Relaxed structures: Fm-3m PbTe(110) on Ia-3 Pr2O3(110)

6 cells of PbTe(110) on 2 of Pr2O3(110), with [1-1-1] along [001]; the film is strained by −0.5% and −0.5% in the plane and +0.4% along its normal. The learned potential PET-MAD placed the film on the substrate, for up to three pairs of terminations. DFT then relaxed up to 6 Å on each side of the interface, with the rest of the substrate held and the rest of the film rigid, and the same atoms of each slab alone.

The interface (120 O, 60 Pb, 80 Pr and 60 Te atoms), relaxed in r2SCAN+rVV10:
320
Lattice="6.4756 9.1578 0 -12.9511 9.1578 0 0 0 56" pbc="T T F"
Pr 1.831 5.555 7.062
O -7.443 10.045 7.139
O 2.271 10.045 7.139
Pr -1.407 14.713 7.062
O -5.553 5.484 7.238
O -3.912 8.458 7.163
O 5.801 8.458 7.163
O -8.791 14.642 7.238
Pr -1.797 7.779 7.287
Pr -8.306 12.313 7.297
Pr 1.408 12.313 7.297
Pr -5.035 16.937 7.287
O -0.451 5.91 7.358
O -3.688 15.068 7.358
O 2.131 3.393 7.463
Pr -5.161 10.419 7.482
Pr 4.552 10.419 7.482
O -1.107 12.551 7.463
O -2.844 3.48 7.569
O -6.082 12.637 7.569
O -10.531 9.1 8.835
O -0.818 9.1 8.835
Pr -5.01 6.978 8.89
Pr 4.704 6.978 8.89
O -7.52 6.778 8.981
O 2.193 6.778 8.981
O -0.578 2.376 9.13
Pr -1.568 4.563 9.125
O -3.816 11.533 9.13
Pr -4.806 13.721 9.125
O -2.627 6.776 9.213
Pr -8.118 9.155 9.193
Pr 1.596 9.155 9.193
O -5.865 15.933 9.213
Pr -11.202 11.351 9.447
Pr -1.489 11.351 9.447
O -8.711 11.514 9.442
O 1.002 11.514 9.442
O -5.731 9.26 9.466
O 3.983 9.26 9.466
Pr -1.449 7.882 11.022
Pr -4.687 17.04 11.022
O -2.682 3.436 11.06
O -5.403 5.918 11.052
O -5.92 12.594 11.06
O -8.641 15.076 11.052
Pr -1.466 1.405 11.22
O -0.545 5.603 11.162
Pr -7.908 5.985 11.233
Pr 1.805 5.985 11.233
Pr -4.703 10.563 11.22
O -3.783 14.761 11.162
O 2.204 3.648 11.311
O -1.033 12.806 11.311
Pr -5.024 3.571 11.441
O -8.848 8.288 11.37
O 0.865 8.288 11.37
O -12.084 10.046 11.379
O -2.37 10.046 11.379
Pr -8.262 12.729 11.441
O -5.59 9.149 12.923
O 4.124 9.149 12.923
Pr -1.813 4.716 13.001
O -2.462 7.107 13.021
Pr -5.051 13.874 13.001
O -5.7 16.265 13.021
O -8.938 11.14 13.14
O 0.775 11.14 13.14
Pr 1.619 2.289 13.239
Pr -4.857 6.868 13.239
Pr 4.857 6.868 13.239
Pr -1.619 11.447 13.239
O -0.775 2.597 13.337
O -4.013 11.755 13.337
O -7.251 6.63 13.456
O 2.462 6.63 13.456
Pr -7.9 9.021 13.476
Pr 1.813 9.021 13.476
O -4.124 4.588 13.554
O -7.361 13.746 13.554
Pr -1.425 1.008 14.984
Pr -4.663 10.165 14.984
O 2.352 3.703 15.056
O -0.886 5.446 15.071
O -0.886 12.861 15.056
O -4.124 14.604 15.071
Pr -1.813 7.739 15.221
O -11.905 10.091 15.154
O -2.192 10.091 15.154
Pr -8.289 12.318 15.221
Pr 1.425 12.318 15.221
Pr -5.051 16.896 15.221
O -9.183 8.165 15.289
O 0.531 8.165 15.289
O -4.284 7.848 15.371
O 5.43 7.849 15.371
O -7.006 10.32 15.387
O 2.707 10.32 15.387
Pr -8.289 5.861 15.459
Pr 1.425 5.861 15.459
O -4.013 4.51 16.889
O -7.251 13.668 16.889
O -1.046 2.242 16.987
Pr 1.425 2.427 16.966
O -4.284 11.4 16.987
Pr -1.813 11.585 16.966
O -7.006 7.003 17.106
O 2.707 7.003 17.106
Pr -1.619 4.579 17.204
Pr -8.094 9.158 17.204
Pr 1.619 9.158 17.204
Pr -4.857 13.737 17.204
O -9.183 11.312 17.302
O 0.531 11.312 17.302
Pr -4.663 6.731 17.442
O -2.192 6.916 17.421
Pr -7.9 15.889 17.442
O -5.43 16.074 17.421
O 0.775 4.648 17.519
O -2.463 13.806 17.519
Pr -4.663 3.297 18.949
Pr -7.9 12.455 18.949
O -9.183 7.996 19.021
O 0.531 7.996 19.021
O -11.905 10.467 19.037
O -2.192 10.467 19.037
O -7.006 10.15 19.119
O 2.707 10.15 19.119
Pr -1.425 1.419 19.187
Pr -7.9 5.998 19.187
Pr 1.813 5.998 19.187
Pr -4.663 10.577 19.187
O -2.352 3.712 19.337
O -4.284 8.225 19.254
O 5.43 8.225 19.254
O -5.59 12.87 19.337
O -5.59 5.455 19.352
Pr -11.526 8.15 19.424
Pr -1.813 8.15 19.424
O -8.828 14.613 19.352
O 0.847 4.567 20.844
O -2.364 13.715 20.843
Pr -8.308 9.287 20.917
O -8.966 11.674 20.931
Pr 1.42 9.307 20.956
O 0.791 11.691 20.983
O -2.461 6.573 21.116
Pr 4.85 6.873 21.149
O -5.707 15.717 21.092
Pr -4.855 6.888 21.177
O 2.461 7.198 21.231
Pr -11.331 11.422 21.202
Pr -1.62 11.427 21.19
O -7.245 7.177 21.25
O -0.783 2.037 21.413
Pr -1.429 4.447 21.4
O -4.037 11.188 21.412
Pr -4.651 13.603 21.384
O -10.624 9.138 21.479
O -0.886 9.158 21.475
Pr -7.859 5.596 22.921
Pr 1.804 5.644 22.907
O 5.521 8.231 23.021
O -7.361 10.007 22.978
O -8.715 14.659 23.02
O -5.415 5.532 23.079
O -4.191 8.303 23.088
O 2.422 10.065 23.078
Pr -8.248 12.343 23.119
Pr 1.428 12.354 23.224
Pr -5.131 16.901 23.241
O 2.165 3.301 23.347
O -2.631 3.562 23.313
Pr -1.811 7.741 23.265
O -1.018 12.412 23.311
O -5.908 12.786 23.252
O -3.755 14.929 23.337
Pr -1.745 1.283 23.445
O -0.543 5.691 23.378
Pr -5.039 10.487 23.481
O -10.615 9.383 24.569
O 2.18 7.057 24.681
O -0.679 9.233 24.696
O -7.47 6.921 24.754
Pr 4.58 6.912 24.85
O -3.638 11.701 24.831
Pr -5.081 7.084 24.877
Pr -8.246 9.107 24.94
O -2.867 6.486 24.954
Pr -4.729 13.784 25.012
Pr -1.652 4.622 25.062
Pr 1.691 9.255 25.141
O -8.614 11.497 25.19
O -6.12 15.617 25.153
O -0.496 2.414 25.334
Pr -1.383 11.281 25.297
O 4.206 9.16 25.396
Pr -10.88 11.435 25.388
O 0.948 11.577 25.356
O -5.904 9.264 25.582
Pb -0.768 0.726 26.862
Pb -6.155 9.931 27.718
Te 3.338 5.149 27.814
Te -3.114 14.257 27.933
Te -3.074 9.735 28.016
Pb -6.379 5.108 28.122
Te -3.177 5.134 28.061
Te -9.514 9.694 28.055
Pb 0.213 5.229 28.272
Te 3.086 9.827 28.312
Pb -6.414 14.403 28.292
Pb -0.006 9.767 28.363
Te -6.376 7.479 30.031
Pb -9.642 7.478 30.123
Pb -9.567 11.978 30.096
Te 0.127 2.939 30.162
Pb 3.415 7.409 30.237
Pb -3.184 7.462 30.186
Pb -3.21 12.046 30.186
Te -6.383 16.66 30.23
Pb -3.071 2.987 30.288
Te 0.102 7.457 30.314
Te 0.071 12.098 30.29
Te -6.384 12.128 30.356
Pb 0.084 0.607 32.622
Pb -6.392 5.186 32.622
Te -3.154 5.186 32.622
Pb 0.084 5.186 32.622
Te 3.322 5.186 32.622
Te -9.629 9.765 32.622
Pb -6.392 9.765 32.622
Te -3.154 9.765 32.622
Pb 0.084 9.765 32.622
Te 3.322 9.765 32.622
Pb -6.392 14.344 32.622
Te -3.154 14.344 32.622
Pb -3.154 2.897 34.933
Te 0.084 2.897 34.933
Pb -9.629 7.476 34.933
Te -6.392 7.476 34.933
Pb -3.154 7.476 34.933
Te 0.084 7.476 34.933
Pb 3.322 7.476 34.933
Pb -9.629 12.054 34.933
Te -6.392 12.054 34.933
Pb -3.154 12.054 34.933
Te 0.084 12.054 34.933
Te -6.392 16.633 34.933
Pb 0.084 0.607 37.244
Pb -6.392 5.186 37.244
Te -3.154 5.186 37.244
Pb 0.084 5.186 37.244
Te 3.322 5.186 37.244
Te -9.629 9.765 37.244
Pb -6.392 9.765 37.244
Te -3.154 9.765 37.244
Pb 0.084 9.765 37.244
Te 3.322 9.765 37.244
Pb -6.392 14.344 37.244
Te -3.154 14.344 37.244
Pb -3.154 2.897 39.555
Te 0.084 2.897 39.555
Pb -9.629 7.476 39.555
Te -6.392 7.476 39.555
Pb -3.154 7.476 39.555
Te 0.084 7.476 39.555
Pb 3.322 7.476 39.555
Pb -9.629 12.054 39.555
Te -6.392 12.054 39.555
Pb -3.154 12.054 39.555
Te 0.084 12.054 39.555
Te -6.392 16.633 39.555
Pb 0.084 0.607 41.867
Pb -6.392 5.186 41.867
Te -3.154 5.186 41.867
Pb 0.084 5.186 41.867
Te 3.322 5.186 41.867
Te -9.629 9.765 41.867
Pb -6.392 9.765 41.867
Te -3.154 9.765 41.867
Pb 0.084 9.765 41.867
Te 3.322 9.765 41.867
Pb -6.392 14.344 41.867
Te -3.154 14.344 41.867
Pb -3.154 2.897 44.178
Te 0.084 2.897 44.178
Pb -9.629 7.476 44.178
Te -6.392 7.476 44.178
Pb -3.154 7.476 44.178
Te 0.084 7.476 44.178
Pb 3.322 7.476 44.178
Pb -9.629 12.054 44.178
Te -6.392 12.054 44.178
Pb -3.154 12.054 44.178
Te 0.084 12.054 44.178
Te -6.392 16.633 44.178
Te -3.167 5.184 46.602
Te 3.309 5.184 46.602
Te -9.642 9.763 46.602
Te -3.166 9.763 46.602
Te 3.309 9.763 46.602
Te -3.167 14.342 46.602
Pb 0.075 0.608 46.732
Pb -6.401 5.187 46.732
Pb 0.074 5.187 46.732
Pb -6.401 9.766 46.732
Pb 0.074 9.766 46.732
Pb -6.401 14.345 46.732
Pb -3.139 2.897 48.663
Pb -9.614 7.475 48.663
Pb -3.139 7.475 48.663
Pb 3.337 7.475 48.663
Pb -9.614 12.054 48.663
Pb -3.139 12.054 48.663
Te 0.069 2.897 48.838
Te -6.406 7.476 48.838
Te 0.069 7.476 48.838
Te -6.406 12.055 48.838
Te 0.069 12.055 48.838
Te -6.406 16.634 48.838

The strained slab of Fm-3m PbTe(110) alone (60 Pb and 60 Te atoms), relaxed in r2SCAN+rVV10:
120
Lattice="6.4756 9.1578 0 -12.9511 9.1578 0 0 0 34.56" pbc="T T F"
Te -3.219 5.164 6.86
Te 3.256 5.165 6.862
Te -9.699 9.743 6.858
Te -3.221 9.743 6.861
Te 3.256 9.742 6.861
Te -3.22 14.321 6.86
Pb 0.225 0.586 7.054
Pb -6.245 5.163 7.051
Pb 0.231 5.164 7.051
Pb -6.249 9.743 7.052
Pb 0.228 9.743 7.051
Pb -6.245 14.322 7.051
Pb -3.178 2.875 8.975
Pb -9.653 7.454 8.973
Pb -3.178 7.454 8.974
Pb 3.298 7.453 8.976
Pb -9.653 12.031 8.973
Pb -3.178 12.032 8.974
Te 0.032 2.875 9.101
Te -6.443 7.452 9.1
Te 0.033 7.453 9.1
Te -6.443 12.032 9.1
Te 0.033 12.031 9.099
Te -6.443 16.61 9.101
Pb 0.066 0.585 11.504
Pb -6.41 5.164 11.504
Te -3.172 5.164 11.504
Pb 0.066 5.164 11.504
Te 3.304 5.164 11.504
Te -9.648 9.743 11.504
Pb -6.41 9.743 11.504
Te -3.172 9.743 11.504
Pb 0.066 9.743 11.504
Te 3.304 9.743 11.504
Pb -6.41 14.322 11.504
Te -3.172 14.322 11.504
Pb -3.172 2.875 13.815
Te 0.066 2.875 13.815
Pb -9.648 7.454 13.815
Te -6.41 7.454 13.815
Pb -3.172 7.454 13.815
Te 0.066 7.454 13.815
Pb 3.304 7.454 13.815
Pb -9.648 12.032 13.815
Te -6.41 12.032 13.815
Pb -3.172 12.032 13.815
Te 0.066 12.032 13.815
Te -6.41 16.611 13.815
Pb 0.066 0.585 16.127
Pb -6.41 5.164 16.127
Te -3.172 5.164 16.127
Pb 0.066 5.164 16.127
Te 3.304 5.164 16.127
Te -9.648 9.743 16.127
Pb -6.41 9.743 16.127
Te -3.172 9.743 16.127
Pb 0.066 9.743 16.127
Te 3.304 9.743 16.127
Pb -6.41 14.322 16.127
Te -3.172 14.322 16.127
Pb -3.172 2.875 18.438
Te 0.066 2.875 18.438
Pb -9.648 7.454 18.438
Te -6.41 7.454 18.438
Pb -3.172 7.454 18.438
Te 0.066 7.454 18.438
Pb 3.304 7.454 18.438
Pb -9.648 12.032 18.438
Te -6.41 12.032 18.438
Pb -3.172 12.032 18.438
Te 0.066 12.032 18.438
Te -6.41 16.611 18.438
Pb 0.066 0.585 20.749
Pb -6.41 5.164 20.749
Te -3.172 5.164 20.749
Pb 0.066 5.164 20.749
Te 3.304 5.164 20.749
Te -9.648 9.743 20.749
Pb -6.41 9.743 20.749
Te -3.172 9.743 20.749
Pb 0.066 9.743 20.749
Te 3.304 9.743 20.749
Pb -6.41 14.322 20.749
Te -3.172 14.322 20.749
Pb -3.172 2.875 23.06
Te 0.066 2.875 23.06
Pb -9.648 7.454 23.06
Te -6.41 7.454 23.06
Pb -3.172 7.454 23.06
Te 0.066 7.454 23.06
Pb 3.304 7.454 23.06
Pb -9.648 12.032 23.06
Te -6.41 12.032 23.06
Pb -3.172 12.032 23.06
Te 0.066 12.032 23.06
Te -6.41 16.611 23.06
Te -3.185 5.162 25.484
Te 3.291 5.162 25.484
Te -9.66 9.741 25.484
Te -3.185 9.741 25.484
Te 3.291 9.741 25.484
Te -3.185 14.32 25.484
Pb 0.056 0.586 25.614
Pb -6.419 5.165 25.614
Pb 0.056 5.165 25.614
Pb -6.419 9.744 25.614
Pb 0.056 9.744 25.614
Pb -6.419 14.323 25.614
Pb -3.157 2.874 27.545
Pb -9.632 7.453 27.545
Pb -3.157 7.453 27.545
Pb 3.319 7.453 27.545
Pb -9.632 12.032 27.545
Pb -3.157 12.032 27.545
Te 0.051 2.875 27.72
Te -6.424 7.454 27.72
Te 0.051 7.454 27.72
Te -6.424 12.033 27.72
Te 0.051 12.033 27.72
Te -6.424 16.612 27.72

The interface (120 O, 60 Pb, 80 Pr and 60 Te atoms), relaxed in r2SCAN+rVV10:
320
Lattice="6.4756 9.1578 0 -12.9511 9.1578 0 0 0 56" pbc="T T F"
O 0.867 4.52 7.059
Pr -8.258 9.441 7.104
Pr 1.456 9.441 7.104
O -8.866 11.679 7.121
O 0.847 11.679 7.121
O -2.37 13.678 7.059
Pr 1.647 2.365 7.338
O -2.651 6.357 7.25
Pr -4.807 6.928 7.321
O -7.085 7.421 7.322
O 2.628 7.421 7.322
Pr -1.591 11.523 7.338
O -5.889 15.515 7.25
Pr -8.045 16.085 7.321
Pr -1.375 4.418 7.505
Pr -4.613 13.576 7.505
O -0.674 2.063 7.585
O -3.912 11.221 7.585
O -10.396 9.203 7.665
O -0.683 9.203 7.665
Pr -7.924 5.714 8.853
Pr 1.79 5.714 8.853
O -4.131 8.238 9.035
O 5.583 8.238 9.035
O -5.433 5.608 9.053
O -7.382 10.067 9.116
O 2.331 10.067 9.116
O -8.67 14.766 9.053
Pr -1.758 7.761 9.156
Pr -8.25 12.398 9.25
Pr 1.463 12.398 9.25
Pr -4.996 16.919 9.156
O -0.553 5.709 9.339
O -3.791 14.867 9.339
O 2.217 3.319 9.378
O -2.652 3.578 9.352
O -1.02 12.477 9.378
O -5.89 12.736 9.352
Pr -1.752 1.298 9.472
Pr -4.99 10.456 9.472
O -7.513 6.82 11.016
O 2.2 6.82 11.016
Pr -5.032 6.99 11.043
Pr 4.681 6.99 11.043
O -10.489 9.086 10.954
O -0.776 9.086 10.954
O -0.522 2.432 11.187
O -3.759 11.59 11.187
Pr -1.594 4.591 11.255
O -2.681 6.737 11.306
Pr -8.093 9.174 11.268
Pr 1.621 9.174 11.268
Pr -4.831 13.749 11.255
O -5.919 15.895 11.306
Pr -11.139 11.337 11.47
Pr -1.426 11.337 11.47
O -8.676 11.52 11.469
O 1.038 11.52 11.469
O -5.668 9.204 11.555
O 4.045 9.204 11.555
Pr -11.138 7.876 13.031
Pr -1.425 7.876 13.031
O -2.707 3.417 13.103
O -5.43 5.888 13.119
O -5.945 12.575 13.103
O -8.667 15.046 13.119
O -0.531 5.571 13.201
O -3.769 14.729 13.201
Pr -1.425 1.419 13.269
O 2.192 3.646 13.337
Pr -7.9 5.998 13.269
Pr 1.813 5.998 13.269
Pr -4.663 10.577 13.269
O -1.046 12.804 13.337
O -8.828 8.291 13.419
O 0.886 8.291 13.419
O -12.065 10.034 13.435
O -2.352 10.034 13.435
Pr -5.051 3.571 13.507
Pr -8.289 12.729 13.507
O -5.59 9.149 14.936
O 4.124 9.149 14.936
Pr -1.813 4.716 15.014
O -2.462 7.107 15.034
Pr -5.051 13.874 15.014
O -5.7 16.265 15.034
O -8.938 11.14 15.154
O 0.775 11.14 15.154
Pr 1.619 2.289 15.252
O -0.775 2.597 15.35
Pr -4.857 6.868 15.252
Pr 4.857 6.868 15.252
Pr -1.619 11.447 15.252
O -4.013 11.755 15.35
O -7.251 6.63 15.469
O 2.462 6.63 15.469
Pr -7.9 9.021 15.49
Pr 1.813 9.021 15.49
O -4.124 4.588 15.567
O -7.361 13.746 15.567
Pr -1.425 1.008 16.997
Pr -4.663 10.165 16.997
O 2.352 3.703 17.069
O -0.886 5.446 17.085
O -0.886 12.861 17.069
O -4.124 14.604 17.085
Pr -1.813 7.739 17.235
O -11.905 10.091 17.167
O -2.192 10.091 17.167
Pr -8.289 12.318 17.235
Pr 1.425 12.318 17.235
Pr -5.051 16.896 17.235
O -9.183 8.165 17.302
O 0.531 8.165 17.302
O -4.284 7.848 17.384
O 5.43 7.849 17.384
O -7.006 10.32 17.4
O 2.707 10.32 17.4
Pr -8.289 5.861 17.472
Pr 1.425 5.861 17.472
O -4.013 4.51 18.902
O -7.251 13.668 18.902
O -1.046 2.242 19
Pr 1.425 2.427 18.98
O -4.284 11.4 19
Pr -1.813 11.585 18.98
O -7.006 7.003 19.119
O 2.707 7.003 19.119
Pr -1.619 4.579 19.217
Pr -8.094 9.158 19.217
Pr 1.619 9.158 19.217
Pr -4.857 13.737 19.217
O -9.183 11.312 19.315
O 0.531 11.312 19.315
O -2.192 6.916 19.435
O -5.43 16.074 19.435
O 0.775 4.648 19.533
Pr -4.663 6.731 19.455
O -2.463 13.806 19.533
Pr -7.9 15.889 19.455
Pr -4.657 3.318 20.977
O -9.213 7.992 21.034
O 0.558 7.988 21.035
O -2.192 10.451 21.007
Pr -7.9 12.46 20.96
O -7.005 10.15 21.125
O 2.743 10.151 21.116
O -11.892 10.461 21.103
Pr -1.408 1.427 21.233
Pr -7.871 6.021 21.199
Pr 1.815 5.983 21.215
O -4.26 8.235 21.232
O 5.438 8.229 21.25
Pr -4.661 10.562 21.2
O -5.579 5.476 21.347
O -2.337 3.746 21.374
Pr -1.794 8.17 21.379
O -5.567 12.894 21.369
O -8.838 14.618 21.356
Pr -5.085 17.299 21.454
Pr -8.286 9.281 22.947
O -8.99 11.679 22.917
O -2.275 13.796 22.944
O 0.876 4.568 22.996
Pr 1.523 9.291 22.956
O 0.83 11.642 22.966
O -2.404 6.659 23.106
Pr -1.586 11.485 23.134
Pr -4.835 6.935 23.249
O -5.668 15.705 23.186
Pr 4.773 6.876 23.267
O 2.388 7.119 23.319
O -7.22 7.197 23.284
Pr -11.339 11.41 23.306
O -3.979 11.198 23.393
Pr -4.62 13.582 23.4
O -0.822 2.134 23.475
Pr -1.47 4.471 23.46
O -0.806 9.215 23.461
O -10.604 9.112 23.644
O 5.711 8.519 24.632
O -5.368 5.232 24.685
O -7.243 10.131 24.816
Pr -7.705 5.509 24.903
O -3.973 8.472 24.9
O 2.598 10.083 24.927
O -8.82 14.581 24.929
Pr 1.773 5.477 24.964
Pr -1.774 7.938 25
Pr -8.245 12.359 25.044
O -5.894 12.679 24.989
Pr -5.144 16.861 25.105
Pr 1.33 12.19 25.198
O -1.032 12.364 25.165
O -0.685 5.877 25.323
Pr -5.153 10.474 25.334
O -10.645 12.387 25.323
Pr -1.741 1.274 25.416
O -2.671 3.565 25.361
O -3.561 15.068 25.676
Pb -2.283 5.147 26.837
Pb -3.527 13.632 27.429
Te -0.13 8.619 27.914
Te -6.545 8.596 27.977
Te -6.57 17.834 28.028
Te 0.008 3.871 28.119
Te -6.65 13.156 28.112
Te -0.193 13.35 28.073
Pb 2.989 8.591 28.211
Pb -9.674 8.722 28.187
Pb -9.814 13.17 28.204
Pb -3.437 8.559 28.415
Te -3.358 15.511 30.033
Pb -0.173 11.045 30.082
Pb -6.526 6.296 30.205
Pb -0.169 6.325 30.24
Pb -6.539 10.892 30.229
Te 3.076 10.858 30.178
Pb -6.583 15.473 30.205
Pb -0.237 1.685 30.301
Te 3.097 6.327 30.265
Te -9.849 10.893 30.272
Te -3.369 10.927 30.273
Te -3.343 6.308 30.367
Pb -3.344 4.042 32.625
Te -0.107 4.042 32.625
Pb -9.82 8.621 32.625
Te -6.582 8.621 32.625
Pb -3.344 8.621 32.625
Te -0.107 8.621 32.625
Pb 3.131 8.621 32.625
Pb -9.82 13.2 32.625
Te -6.582 13.2 32.625
Pb -3.344 13.2 32.625
Te -0.107 13.2 32.625
Te -6.582 17.779 32.625
Pb -0.107 1.752 34.936
Pb -6.582 6.331 34.936
Te -3.344 6.331 34.936
Pb -0.107 6.331 34.936
Te 3.131 6.331 34.936
Te -9.82 10.91 34.936
Pb -6.582 10.91 34.936
Te -3.344 10.91 34.936
Pb -0.107 10.91 34.936
Te 3.131 10.91 34.936
Pb -6.582 15.489 34.936
Te -3.344 15.489 34.936
Pb -3.344 4.042 37.247
Te -0.107 4.042 37.247
Pb -9.82 8.621 37.247
Te -6.582 8.621 37.247
Pb -3.344 8.621 37.247
Te -0.107 8.621 37.247
Pb 3.131 8.621 37.247
Pb -9.82 13.2 37.247
Te -6.582 13.2 37.247
Pb -3.344 13.2 37.247
Te -0.107 13.2 37.247
Te -6.582 17.779 37.247
Pb -0.107 1.752 39.558
Pb -6.582 6.331 39.558
Te -3.344 6.331 39.558
Pb -0.107 6.331 39.558
Te 3.131 6.331 39.558
Te -9.82 10.91 39.558
Pb -6.582 10.91 39.558
Te -3.344 10.91 39.558
Pb -0.107 10.91 39.558
Te 3.131 10.91 39.558
Pb -6.582 15.489 39.558
Te -3.344 15.489 39.558
Pb -3.344 4.042 41.87
Te -0.107 4.042 41.87
Pb -9.82 8.621 41.87
Te -6.582 8.621 41.87
Pb -3.344 8.621 41.87
Te -0.107 8.621 41.87
Pb 3.131 8.621 41.87
Pb -9.82 13.2 41.87
Te -6.582 13.2 41.87
Pb -3.344 13.2 41.87
Te -0.107 13.2 41.87
Te -6.582 17.779 41.87
Pb -0.107 1.752 44.181
Pb -6.582 6.331 44.181
Te -3.344 6.331 44.181
Pb -0.107 6.331 44.181
Te 3.131 6.331 44.181
Te -9.82 10.91 44.181
Pb -6.582 10.91 44.181
Te -3.344 10.91 44.181
Pb -0.107 10.91 44.181
Te 3.131 10.91 44.181
Pb -6.582 15.489 44.181
Te -3.344 15.489 44.181
Te -0.119 4.04 46.605
Te -6.595 8.619 46.605
Te -0.119 8.619 46.605
Te -6.595 13.197 46.605
Te -0.119 13.197 46.605
Te -6.595 17.776 46.605
Pb -3.354 4.043 46.735
Pb -9.829 8.621 46.735
Pb -3.354 8.621 46.735
Pb 3.122 8.621 46.735
Pb -9.829 13.2 46.735
Pb -3.354 13.2 46.735
Pb -0.091 1.752 48.666
Pb -6.567 6.331 48.666
Pb -0.091 6.331 48.666
Pb -6.567 10.91 48.666
Pb -0.091 10.91 48.666
Pb -6.567 15.489 48.666
Te -3.359 6.332 48.841
Te 3.117 6.332 48.841
Te -9.835 10.911 48.841
Te -3.359 10.911 48.841
Te 3.117 10.911 48.841
Te -3.359 15.489 48.841
